Relaxed point defects in Ca6Sn2O (Fm-3m)

Each is one defect in a periodic cell, named by the atoms that it adds and removes. Nearby atoms may have rearranged, and its site needn't be the most stable one. Unless it was free, the lattice is the bulk crystal's, which may come from another functional.

Ca in place of one Sn atom (Ca37O6Sn11, charge +1, atomic moments summing to 0.9 μB), loosely relaxed in r2SCAN:
54
Lattice="9.8309 -4.9154 4.9154 9.8309 4.9154 -4.9154 4.9154 9.8309 4.9154" pbc="T T T"
Ca 9.772 4.798 -2.58
Ca 12.296 7.393 -2.476
Ca 5.033 2.573 -0.071
Ca 7.364 4.984 -0.072
Ca 14.732 12.305 -0.057
O 9.824 0.01 -0.003
Ca 12.233 0.059 -0.012
Ca 9.794 2.398 0.004
Ca 14.828 2.479 0.021
Ca 17.186 4.905 0.006
Ca 12.398 4.793 0.117
O 14.83 4.845 0.066
Ca 14.805 7.271 0.09
Ca 9.775 7.49 0.108
Ca 12.174 9.941 0.071
Ca 5.03 4.976 2.338
Ca 9.844 -0.006 2.387
Sn 17.257 2.464 2.446
Ca 14.825 4.887 2.432
Ca 19.675 9.829 2.393
Ca 9.813 9.877 2.436
Sn 17.195 12.284 2.443
Sn 12.265 -2.434 2.475
Ca 14.775 0.042 2.484
Sn 12.297 2.448 2.461
Sn 7.374 2.458 2.45
Ca 9.797 4.91 2.511
Sn 7.387 7.37 2.459
Sn 12.281 7.381 2.458
Sn 17.2 7.399 2.467
Ca 14.734 9.843 2.522
Sn 12.303 12.279 2.454
Ca 4.977 -0.096 2.556
Ca 19.562 5.023 2.575
Ca 9.726 -2.582 4.804
Ca 12.392 0.075 4.833
O 14.842 0.078 4.833
Ca 7.258 9.752 4.798
Ca 14.773 2.426 4.869
Ca 9.845 2.522 4.911
Ca 7.433 4.897 4.938
O 9.824 4.912 4.899
Ca 12.233 4.924 4.854
Ca 9.816 7.301 4.902
Ca 14.761 7.432 4.907
Ca 22.146 9.737 4.875
Ca 12.349 9.8 4.926
Ca 17.23 4.947 5.002
O 19.589 5.002 5
Ca 19.572 7.367 4.963
Sn 12.268 2.433 7.342
Sn 12.284 7.357 7.34
Ca 14.66 4.866 7.372
O 14.673 4.824 9.737

Ca in place of one Sn atom (Ca37O6Sn11, charge +3, atomic moments summing to 0.3 μB), relaxed in r2SCAN:
54
Lattice="9.8309 -4.9154 4.9154 9.8309 4.9154 -4.9154 4.9154 9.8309 4.9154" pbc="T T T"
Ca 9.758 4.787 -2.572
Sn 12.295 2.491 -2.457
Ca 12.291 7.376 -2.47
Ca 5.073 2.537 -0.132
Ca 7.358 4.96 -0.054
O 9.826 0.008 -0.001
Ca 12.242 0.055 0.024
Ca 9.799 2.393 -0.001
Ca 14.813 2.48 0.006
O 14.779 4.893 0.014
Ca 17.174 4.891 0.014
Ca 14.72 12.316 -0.043
Ca 12.378 4.765 0.144
Ca 14.872 7.309 0.141
Ca 9.758 7.482 0.117
Ca 12.198 9.949 0.114
Ca 9.808 -0.012 2.38
Sn 7.315 2.465 2.442
Sn 17.284 2.464 2.443
Ca 14.814 4.901 2.428
Ca 5.074 5.037 2.37
Sn 12.297 7.364 2.416
Ca 19.673 9.828 2.397
Ca 9.805 9.863 2.424
Sn 12.288 -2.437 2.507
Ca 5.038 -0.148 2.513
Ca 14.795 0.035 2.483
Sn 12.29 2.454 2.454
Ca 9.798 4.914 2.515
Sn 7.392 7.369 2.453
Sn 17.218 7.401 2.48
Ca 14.774 9.857 2.53
Sn 12.308 12.285 2.455
Ca 19.567 5.053 2.566
Ca 9.737 -2.575 4.772
Ca 12.372 0.133 4.775
Ca 7.283 9.709 4.79
O 14.782 0.02 4.887
Ca 14.795 2.424 4.874
Ca 9.807 2.53 4.915
Ca 7.443 4.95 4.947
O 9.826 4.911 4.9
Ca 12.242 4.885 4.854
Ca 9.859 7.294 4.887
Ca 14.757 7.426 4.907
Ca 12.358 9.794 4.876
Ca 22.152 9.756 4.861
Ca 17.236 4.963 4.984
O 19.615 4.98 4.979
Ca 19.598 7.365 4.967
Sn 12.287 2.401 7.344
Sn 12.302 7.344 7.337
Ca 14.683 4.859 7.371
O 14.699 4.845 9.757

One Sn vacancy (Ca36O6Sn11, charge +2), relaxed in r2SCAN:
53
Lattice="9.8309 -4.9154 4.9154 9.8309 4.9154 -4.9154 4.9154 9.8309 4.9154" pbc="T T T"
Ca 9.815 4.848 -2.52
Sn 12.288 2.513 -2.449
Ca 5.026 2.513 -0.071
O 0.011 0.004 0
O 9.827 0.005 -0.003
Ca 12.24 0.064 -0.026
Ca 9.774 2.402 0
Ca 14.809 2.495 -0.007
O 4.909 4.903 0.006
O 14.724 4.927 -0.015
Ca 7.33 4.961 -0.047
Ca 17.145 4.955 -0.045
Ca 9.812 7.438 0.049
O 9.847 9.831 -0.008
Ca 12.238 9.933 0.022
Ca 14.786 12.337 -0.004
Ca 12.341 4.803 0.119
Ca 14.763 7.317 0.079
Ca 9.857 -0.012 2.389
Sn 7.321 2.47 2.447
Sn 17.249 2.466 2.446
Ca 14.811 4.906 2.418
Ca 5.027 4.97 2.392
Sn 12.295 7.37 2.398
Ca 9.87 9.814 2.406
Ca 19.7 9.816 2.399
Sn 12.289 12.291 2.448
Sn 12.304 -2.45 2.503
Ca 4.924 -0.062 2.511
Ca 14.728 0.026 2.495
Sn 12.284 2.449 2.462
Ca 9.774 4.937 2.511
Ca 19.556 5.011 2.517
Sn 7.373 7.376 2.456
Sn 17.196 7.397 2.474
Ca 14.722 9.859 2.517
Ca 9.728 -2.523 4.831
Ca 12.236 4.938 4.847
Ca 7.318 9.8 4.806
Ca 12.351 0.038 4.881
Ca 14.731 2.412 4.906
Ca 9.848 2.524 4.908
O 9.823 4.917 4.907
Ca 9.812 7.312 4.905
Ca 19.601 7.341 4.94
Ca 14.782 7.428 4.911
Ca 12.345 9.778 4.934
Ca 22.164 9.771 4.934
Ca 7.428 4.902 4.97
Ca 17.253 4.898 4.983
Sn 12.301 2.411 7.374
Ca 14.686 4.909 7.406
Sn 12.283 7.357 7.351

One Sn vacancy (Ca36O6Sn11, charge +4), relaxed in r2SCAN:
53
Lattice="9.8309 -4.9154 4.9154 9.8309 4.9154 -4.9154 4.9154 9.8309 4.9154" pbc="T T T"
Sn 7.369 2.457 -2.457
Sn 12.289 2.512 -2.456
Ca 9.818 4.842 -2.532
Ca 5.044 2.524 -0.08
Ca 7.324 4.972 -0.065
Ca 17.14 4.959 -0.053
O 9.828 0.007 -0.006
Ca 12.235 0.07 -0.04
Ca 9.767 2.391 -0.007
Ca 14.827 2.495 0.002
O 4.917 4.904 0.001
O 14.731 4.923 -0.015
O 9.841 9.836 -0.003
Ca 12.223 9.954 0.018
Ca 14.787 12.347 -0.005
Ca 12.358 4.782 0.144
Ca 14.765 7.302 0.091
Ca 9.807 7.451 0.061
Ca 9.873 -0.015 2.374
Sn 7.339 2.471 2.445
Sn 17.261 2.463 2.448
Ca 14.837 4.902 2.414
Ca 5.049 4.982 2.379
Sn 12.297 7.378 2.397
Ca 9.874 9.823 2.398
Ca 19.717 9.819 2.394
Sn 12.308 -2.447 2.508
Ca 4.923 -0.082 2.521
Ca 14.718 0.024 2.498
Sn 12.265 2.45 2.46
Ca 9.761 4.937 2.528
Ca 19.53 5.025 2.532
Sn 7.368 7.367 2.458
Sn 17.191 7.398 2.465
Ca 14.711 9.856 2.527
Ca 9.705 -2.534 4.811
Ca 12.229 4.946 4.836
Ca 7.296 9.798 4.779
Ca 12.364 0.041 4.884
Ca 14.724 2.405 4.901
Ca 9.862 2.539 4.922
O 9.821 4.919 4.911
Ca 9.805 7.3 4.902
Ca 19.585 7.34 4.937
Ca 14.796 7.437 4.914
Ca 12.358 9.771 4.95
Ca 22.161 9.76 4.939
Ca 7.437 4.891 4.984
Ca 17.255 4.898 5.002
Sn 12.307 2.406 7.374
Ca 14.663 4.905 7.408
Sn 12.279 7.369 7.351
O 14.746 4.916 9.828

One Sn vacancy (Ca36O6Sn11, charge +3, atomic moments summing to 0.2 μB), relaxed in r2SCAN:
53
Lattice="9.8309 -4.9154 4.9154 9.8309 4.9154 -4.9154 4.9154 9.8309 4.9154" pbc="T T T"
Sn 12.291 2.525 -2.48
Ca 9.783 4.836 -2.545
Ca 5.04 2.53 -0.097
Ca 7.318 4.967 -0.06
Ca 12.247 0.062 -0.032
Ca 9.782 2.391 -0.013
Ca 14.807 2.496 -0.009
O 14.729 4.931 -0.022
Ca 17.133 4.95 -0.045
Ca 12.223 9.958 0.032
Ca 14.771 12.358 -0.022
Ca 12.353 4.79 0.116
Ca 14.783 7.317 0.077
Ca 9.782 7.456 0.051
Ca 9.851 -0.006 2.362
Sn 7.328 2.469 2.436
Sn 12.262 2.454 2.446
Sn 17.271 2.477 2.428
Ca 14.806 4.899 2.414
Ca 5.034 4.986 2.372
Sn 12.293 7.386 2.377
Sn 17.196 7.395 2.442
Ca 9.854 9.828 2.382
Ca 19.698 9.821 2.402
Sn 12.293 12.285 2.445
Sn 12.303 -2.442 2.507
Ca 4.948 -0.074 2.51
Ca 14.745 0.035 2.476
Ca 9.785 4.936 2.52
Ca 19.554 5.034 2.515
Sn 7.378 7.372 2.452
Ca 14.738 9.867 2.517
Ca 9.718 -2.526 4.802
Ca 12.361 0.061 4.847
Ca 12.246 4.935 4.846
Ca 7.304 9.789 4.783
O 14.743 -0.004 4.905
Ca 14.739 2.424 4.885
Ca 9.848 2.548 4.893
O 9.83 4.926 4.907
O 19.669 4.926 4.895
Ca 9.821 7.307 4.892
Ca 14.787 7.423 4.898
Ca 19.603 7.355 4.93
Ca 12.359 9.788 4.909
O 14.747 9.834 4.9
Ca 22.155 9.774 4.904
Ca 7.444 4.915 4.951
Ca 17.244 4.916 4.964
Sn 12.28 7.378 7.339
Sn 12.299 2.399 7.357
Ca 14.692 4.911 7.384
O 14.749 4.926 9.814

One interstitial Sn atom (Ca36O6Sn13, charge +2), relaxed in r2SCAN:
55
Lattice="9.8309 -4.9154 4.9154 9.8309 4.9154 -4.9154 4.9154 9.8309 4.9154" pbc="T T T"
Ca 10.092 4.723 -2.549
Sn 12.302 7.352 -2.501
Sn 12.019 2.966 -0.511
Ca 17.233 4.925 -0.16
Ca 14.701 12.29 -0.202
O 4.929 4.863 -0.054
Ca 7.273 4.938 -0.117
Ca 15.055 7.398 -0.06
Ca 12.28 9.751 -0.105
Ca 9.269 2.147 0.006
Ca 9.757 7.489 -0.049
Ca 4.958 2.429 0.052
O 14.932 5.071 0.061
Ca 14.981 2.519 0.155
Ca 12.623 5.615 0.211
Sn 17.208 12.063 1.712
Ca 4.914 4.898 2.311
Sn 7.415 7.299 2.325
Ca 9.963 9.908 2.338
Ca 19.683 9.883 2.307
Ca 9.891 -0.142 2.385
Sn 12.356 2.35 2.448
Sn 7.368 2.438 2.413
Ca 9.968 4.723 2.38
Ca 14.988 4.972 2.403
Sn 17.294 7.389 2.434
Ca 14.77 9.857 2.445
Sn 12.307 12.286 2.371
Ca 14.71 -0.133 2.479
Sn 17.274 2.408 2.472
Ca 19.628 4.9 2.458
Sn 12.299 7.488 2.507
Ca 4.617 -0.239 2.582
Ca 7.512 4.811 4.668
O 9.911 4.837 4.737
Ca 9.859 7.236 4.667
Ca 7.341 9.82 4.658
Ca 14.784 2.39 4.839
Ca 12.273 4.892 4.8
Ca 19.742 7.311 4.773
Ca 14.717 7.382 4.837
Ca 12.354 -0.113 4.901
Ca 9.885 2.464 4.891
O 19.699 4.919 4.861
O 14.657 9.703 4.918
Ca 17.122 9.682 4.9
Ca 22.223 9.795 4.948
Ca 9.84 -2.585 4.955
Ca 17.291 4.967 4.979
Ca 12.237 9.581 5.043
Sn 12.315 2.435 7.241
Sn 17.213 7.345 7.332
Ca 14.665 4.936 7.353
Sn 12.269 7.296 7.391
O 14.771 4.865 9.749

One interstitial Sn atom (Ca36O6Sn13, charge +4), relaxed in r2SCAN:
55
Lattice="9.8309 -4.9154 4.9154 9.8309 4.9154 -4.9154 4.9154 9.8309 4.9154" pbc="T T T"
Ca 9.851 4.878 -2.535
Sn 7.342 2.465 -2.427
Sn 12.312 7.409 -2.421
Sn 12.32 2.459 -2.048
Ca 7.323 4.879 -0.084
Ca 9.846 7.447 -0.103
Ca 7.477 0.058 -0.047
Ca 17.173 0.187 0.036
O 19.509 0.154 0.002
Ca 2.272 0.476 -0.01
Ca 4.994 2.545 0.035
O 4.923 4.893 -0.002
O 14.747 4.941 0
Ca 17.136 5.03 -0.047
Ca 14.666 7.282 -0.036
O 9.834 9.843 0.007
Ca 12.181 9.766 0.03
Ca 14.237 12.489 -0.041
Ca 9.813 2.386 0.105
Ca 14.789 2.564 0.083
Ca 12.344 4.957 0.086
Sn 7.352 7.394 2.091
Ca 9.851 -0.075 2.388
Sn 7.35 2.41 2.406
Sn 12.318 2.435 2.398
Ca 14.807 4.941 2.389
Ca 5 4.995 2.413
Sn 12.323 7.368 2.418
Ca 9.746 9.757 2.416
Ca 19.695 9.777 2.367
Sn 7.381 -2.428 2.473
Ca 4.84 -0.079 2.495
Ca 14.693 -0.028 2.525
Sn 17.183 2.477 2.519
Ca 9.82 4.941 2.524
Ca 19.638 4.982 2.518
Sn 17.203 7.362 2.488
Ca 14.852 9.929 2.487
Ca 10.047 2.396 4.843
Ca 14.71 2.358 4.838
Ca 7.578 4.389 4.902
Ca 12.32 4.745 4.873
O 9.989 4.761 4.896
Ca 17.253 5.012 4.89
Ca 10.301 7.192 4.924
Sn 7.342 7.331 4.946
Ca 19.722 7.303 4.946
Ca 14.688 7.45 4.868
Ca 17.154 9.735 4.945
O 14.742 9.823 4.899
Ca 9.634 -2.401 4.983
Ca 12.363 -0.12 4.953
Sn 12.272 2.424 7.34
Sn 17.207 7.379 7.341
Ca 14.705 4.984 7.447

One interstitial Sn atom (Ca36O6Sn13, atomic moments summing to 0.6 μB), loosely relaxed in r2SCAN:
55
Lattice="9.8309 -4.9154 4.9154 9.8309 4.9154 -4.9154 4.9154 9.8309 4.9154" pbc="T T T"
Ca 9.576 4.722 -2.59
Sn 12.282 2.5 -2.483
Sn 10.933 7.358 -2.442
Ca 12.385 5.213 -0.298
Ca 12.212 9.59 -0.262
Ca 5.223 2.569 -0.168
Ca 7.342 5.009 -0.089
Ca 9.922 2.415 0.04
O 14.843 4.873 0.043
O 5.015 4.965 -0.047
Ca 14.755 12.33 -0.04
Ca 14.649 2.52 0.051
Ca 17.171 4.848 0.068
Ca 2.378 0.26 0.242
Ca 15.034 7.285 0.168
Ca 9.577 7.507 0.193
Ca 9.93 0.036 2.42
Sn 7.563 2.468 2.447
Sn 17.028 2.469 2.448
Ca 14.647 4.864 2.397
Ca 5.22 5.084 2.351
Sn 12.283 7.401 2.416
Ca 19.666 9.83 2.4
Ca 9.84 9.872 2.415
Sn 12.315 12.204 2.397
Sn 12.266 -2.447 2.518
Ca 5.204 -0.168 2.548
Ca 14.63 0.078 2.519
Sn 3.817 2.459 2.454
Sn 12.277 2.458 2.458
Ca 9.922 4.876 2.498
Sn 7.399 7.436 2.543
Sn 17.213 7.431 2.521
Ca 14.722 9.875 2.498
Ca 19.384 5.088 2.588
Ca 9.553 -2.588 4.745
Ca 14.629 2.397 4.84
Ca 9.928 2.496 4.878
Ca 7.51 4.923 4.928
O 9.863 4.924 4.912
Ca 12.241 4.96 4.945
Ca 9.808 7.331 4.87
Ca 14.75 7.43 4.916
Ca 12.427 9.818 4.909
O 14.779 9.832 4.907
Ca 17.157 9.803 4.87
Ca 22.072 9.752 4.856
O 24.429 9.756 4.859
Ca 17.156 4.974 4.997
O 19.515 4.972 4.99
Ca 19.668 7.307 5.004
Ca 12.349 -0.303 5.218
Sn 12.298 7.311 7.316
Sn 12.266 2.399 7.362
Ca 14.753 4.828 7.439

One interstitial Sn atom (Ca36O6Sn13, charge -2), loosely relaxed in r2SCAN:
55
Lattice="9.8309 -4.9154 4.9154 9.8309 4.9154 -4.9154 4.9154 9.8309 4.9154" pbc="T T T"
Ca 10.159 5.09 -2.508
Sn 6.036 2.476 -2.428
Sn 8.751 2.479 -2.431
Sn 12.519 2.488 -2.441
Sn 12.322 7.457 -2.365
Ca 7.458 0.369 -0.313
Ca 7.359 4.654 -0.274
Ca 15.065 12.389 -0.13
O 0.12 0.066 -0.014
Ca 2.455 0.084 -0.043
Ca 14.855 2.509 -0.022
O 14.804 4.946 0.026
Ca 12.441 4.976 0.041
Ca 9.858 7.439 0.003
Ca 14.75 7.379 -0.032
O 9.956 -0.016 0.068
Ca 12.279 -0.047 0.088
Ca 17.176 4.968 0.061
Ca 10.157 2.419 0.175
Ca 4.68 2.589 0.198
Ca 12.277 10.147 0.307
Ca 17.262 -0.309 0.368
Ca 9.737 -0.018 2.408
Sn 7.402 2.497 2.443
Ca 14.768 4.941 2.422
Ca 4.953 4.96 2.441
Sn 7.408 7.332 2.426
Sn 17.233 7.32 2.423
Ca 9.6 9.68 2.377
Sn 7.387 -2.446 2.501
Sn 12.109 -2.425 2.475
Ca 5.036 -0.024 2.508
Sn 17.202 2.436 2.476
Ca 9.825 4.993 2.502
Sn 12.32 7.44 2.469
Ca 15.062 9.701 2.546
Ca 19.78 9.907 2.457
Ca 14.49 0.189 2.594
Sn 12.317 2.541 2.562
Ca 19.704 4.857 2.569
Ca 19.417 7.287 4.772
Ca 9.74 -2.511 4.88
Ca 9.844 2.545 4.945
Ca 7.527 4.934 4.918
O 9.89 4.941 4.937
Ca 12.261 4.9 4.904
Ca 17.179 4.882 4.895
O 19.522 4.873 4.888
Ca 12.264 0.08 5.013
O 14.604 0.079 5.008
Ca 14.798 2.397 5.022
Ca 9.961 7.373 4.991
Ca 14.644 7.477 4.99
Sn 12.287 2.494 7.447
Ca 14.649 5.003 7.477

One interstitial Sn atom (Ca36O6Sn13, charge -1, atomic moments summing to 0.3 μB), loosely relaxed in r2SCAN:
55
Lattice="9.8309 -4.9154 4.9154 9.8309 4.9154 -4.9154 4.9154 9.8309 4.9154" pbc="T T T"
Ca 9.579 4.715 -2.603
Sn 12.287 2.507 -2.463
Sn 10.894 7.356 -2.441
Ca 12.403 5.219 -0.304
Ca 12.257 9.561 -0.283
Ca 5.216 2.528 -0.145
Ca 7.331 4.999 -0.082
Ca 9.919 2.409 0.036
Ca 14.65 2.529 0.042
O 14.853 4.878 0.037
O 5.005 4.955 -0.039
Ca 14.76 12.319 -0.035
Ca 17.17 4.852 0.063
Ca 15.04 7.319 0.149
Ca 9.579 7.52 0.199
Ca 2.428 0.286 0.275
Ca 9.924 0.037 2.416
Sn 7.576 2.471 2.444
Sn 17.012 2.467 2.449
Ca 14.65 4.872 2.388
Ca 5.214 5.062 2.388
Sn 12.289 7.38 2.407
Ca 19.665 9.835 2.395
Ca 9.846 9.868 2.429
Sn 12.305 12.231 2.409
Sn 12.258 -2.442 2.511
Ca 5.209 -0.149 2.51
Ca 14.632 0.065 2.529
Sn 3.784 2.455 2.462
Sn 12.276 2.457 2.458
Ca 9.918 4.879 2.504
Sn 7.389 7.424 2.518
Sn 17.215 7.431 2.527
Ca 14.714 9.884 2.475
Ca 19.387 5.098 2.598
Ca 9.558 -2.599 4.734
O 24.421 9.752 4.85
Ca 14.629 2.386 4.852
Ca 9.923 2.499 4.877
Ca 7.5 4.944 4.942
O 9.866 4.922 4.913
Ca 12.242 4.963 4.946
Ca 9.802 7.356 4.86
Ca 14.749 7.435 4.912
Ca 12.416 9.806 4.888
O 14.782 9.832 4.91
Ca 17.159 9.803 4.868
Ca 22.073 9.752 4.854
Ca 17.157 4.976 4.997
O 19.506 4.982 4.995
Ca 19.681 7.301 5.012
Ca 12.357 -0.311 5.225
Sn 12.299 7.304 7.317
Sn 12.257 2.405 7.358
Ca 14.767 4.82 7.446

One interstitial Sn atom (Ca36O6Sn13, charge +1, atomic moments summing to 0.2 μB), relaxed in r2SCAN:
55
Lattice="9.8309 -4.9154 4.9154 9.8309 4.9154 -4.9154 4.9154 9.8309 4.9154" pbc="T T T"
Ca 9.578 4.742 -2.562
Sn 12.288 2.507 -2.505
Sn 10.913 7.421 -2.505
Ca 12.338 5.249 -0.334
Ca 12.173 9.568 -0.296
Ca 5.238 2.591 -0.162
Ca 7.371 5.005 -0.087
Ca 7.54 -0.009 0.011
O 9.878 0.007 -0.004
Ca 9.935 2.445 0.04
O 14.822 4.867 0.049
O 5.026 4.962 -0.044
Ca 14.764 12.358 -0.023
Ca 14.63 2.51 0.07
Ca 17.147 4.846 0.072
Ca 15.009 7.253 0.18
Ca 9.579 7.479 0.176
Ca 2.343 0.299 0.263
Ca 5.237 5.078 2.326
Ca 9.95 0.034 2.399
Sn 17.029 2.479 2.436
Ca 14.628 4.842 2.406
Sn 12.288 7.421 2.41
Ca 19.682 9.829 2.407
Ca 9.847 9.854 2.39
Sn 12.312 12.191 2.407
Sn 12.275 -2.45 2.527
Ca 14.639 0.079 2.518
Sn 7.563 2.43 2.485
Sn 12.266 2.434 2.482
Sn 3.795 2.46 2.457
Ca 9.938 4.877 2.471
Sn 17.206 7.453 2.506
Ca 14.722 9.889 2.528
Ca 5.18 -0.175 2.578
Ca 19.365 5.115 2.615
Sn 7.4 7.424 2.555
Ca 9.537 -2.616 4.715
Ca 14.636 2.399 4.839
Ca 9.951 2.516 4.877
Ca 7.539 4.903 4.922
O 9.878 4.92 4.908
Ca 12.256 4.964 4.94
Ca 9.804 7.303 4.862
Ca 14.768 7.424 4.914
Ca 22.063 9.737 4.871
Ca 17.171 9.807 4.866
O 24.426 9.757 4.86
Ca 17.147 4.96 5.007
O 19.51 4.971 4.99
Ca 19.663 7.313 5.02
Ca 12.386 -0.308 5.225
Sn 12.29 7.325 7.294
Sn 12.275 2.39 7.367
Ca 14.75 4.813 7.434

One interstitial Sn atom (Ca78O13Sn27, charge +3, atomic moments summing to 0.3 μB), relaxed in r2SCAN:
118
Lattice="14.7463 0 -4.9154 4.9154 -14.7463 0 0 4.9154 -14.7463" pbc="T T T"
O 19.642 -9.823 -19.644
Sn 17.131 -7.378 -17.251
Ca 14.792 -9.874 -17.154
Sn 12.277 -7.37 -17.218
Ca 14.732 -4.91 -17.249
Ca 9.989 0.199 -17.219
Sn 12.325 2.509 -17.159
Sn 12.331 -2.467 -17.137
Ca 14.656 0.063 -17.149
Ca 4.87 -2.367 -14.864
Ca 12.356 -9.809 -14.841
Ca 14.776 -7.414 -14.754
Ca 12.268 -4.912 -14.755
Ca 9.844 -2.49 -14.845
Ca 14.741 -2.373 -14.769
O 4.884 0.016 -14.764
Ca 7.304 0.026 -14.823
Ca 7.319 -9.849 -14.688
O 14.741 -9.821 -14.727
Ca 9.853 -7.34 -14.654
Ca 7.407 -4.911 -14.739
O 9.844 -4.916 -14.739
Ca 2.468 0.009 -14.658
Ca 12.332 -0.001 -14.667
O 14.718 0.029 -14.716
Ca 4.907 2.399 -14.74
Ca 9.804 2.523 -14.672
Ca 17.091 -9.854 -14.619
Ca 4.879 -7.429 -14.622
Ca 17.201 -4.818 -14.614
Ca 14.686 2.38 -14.616
Ca 4.821 -9.935 -12.39
Ca 9.893 -4.806 -12.404
Sn 7.365 -2.417 -12.404
Ca 10.013 -9.986 -12.276
Ca 14.616 -9.812 -12.325
Sn 17.232 -7.379 -12.299
Sn 12.333 -7.346 -12.33
Ca 4.73 -4.69 -12.299
Sn 12.258 -2.466 -12.252
Sn 2.391 -2.401 -12.296
Ca 14.755 -0.068 -12.319
Ca 4.936 -0.026 -12.347
Sn 2.424 2.422 -12.319
Sn 7.387 2.406 -12.29
Sn 12.244 2.45 -12.301
Sn 7.374 -7.364 -12.241
Ca 14.646 -4.865 -12.22
Ca 9.783 -0.064 -12.245
Ca 7.521 -10.066 -10.107
Ca 10.069 -7.52 -10.104
Ca 4.637 -7.184 -10.127
Ca 7.176 -4.624 -10.111
Ca 17.219 -9.88 -9.956
Ca 14.724 -12.373 -9.874
O 9.905 -9.908 -9.91
O 4.797 -4.802 -9.946
Ca 2.372 0.067 -9.863
Ca 14.74 -7.317 -9.831
O 14.742 -4.905 -9.824
Ca 14.762 -2.477 -9.771
Ca 7.412 -0.064 -9.83
O 9.812 -0.021 -9.824
Ca 12.22 -0.011 -9.83
Ca 12.252 -9.925 -9.671
Ca 12.386 -4.87 -9.693
Ca 4.752 -2.469 -9.697
Ca 9.879 -2.37 -9.707
Ca 5.006 2.477 -9.744
Sn 7.341 -7.333 -8.821
Ca 9.526 -9.56 -7.462
Sn 17.155 -12.311 -7.363
Sn 7.359 -12.222 -7.355
Sn 12.225 -7.372 -7.377
Ca 5.206 -5.206 -7.42
Ca 14.877 -4.923 -7.433
Sn 7.372 -2.511 -7.403
Sn 12.294 -2.429 -7.399
Ca 9.799 0.071 -7.423
Sn 12.278 -12.311 -7.337
Ca 14.81 -9.848 -7.328
Sn 17.121 -7.377 -7.312
Sn 2.397 -2.4 -7.345
Ca 4.888 0.011 -7.317
Ca 14.753 0.091 -7.311
Ca 5.213 -9.508 -7.24
Ca 9.508 -5.214 -7.245
Sn 7.437 -7.448 -5.946
Ca 4.768 -12.247 -5.057
Ca 2.4 -4.881 -5.071
Ca 12.251 -4.805 -5.072
Ca 9.904 -12.385 -4.979
Ca 12.371 -9.864 -4.996
Ca 9.872 -2.49 -5.045
Ca 4.842 -2.399 -5.005
Ca 14.749 -2.391 -4.999
Ca 12.319 0.004 -4.967
Ca 14.712 -12.256 -4.888
O 14.708 -9.829 -4.92
Ca 17.074 -9.814 -4.896
Ca 14.684 -7.403 -4.902
Ca 7.319 -0.057 -4.885
O 4.9 0.009 -4.928
Ca 2.487 0.056 -4.895
O 4.822 -9.909 -4.813
O 9.902 -4.832 -4.828
Ca 7.204 -10.113 -4.605
Ca 4.69 -7.47 -4.61
Ca 10.084 -7.218 -4.599
Ca 7.446 -4.707 -4.611
Ca 4.731 -10.009 -2.451
Sn 7.38 -7.401 -2.491
Sn 2.441 -2.415 -2.46
Ca 4.885 -0.012 -2.504
Ca 4.759 -4.788 -2.395
Sn 7.36 -2.395 -2.406
Sn 7.382 -12.331 -2.327
Ca 9.888 -9.936 -2.33
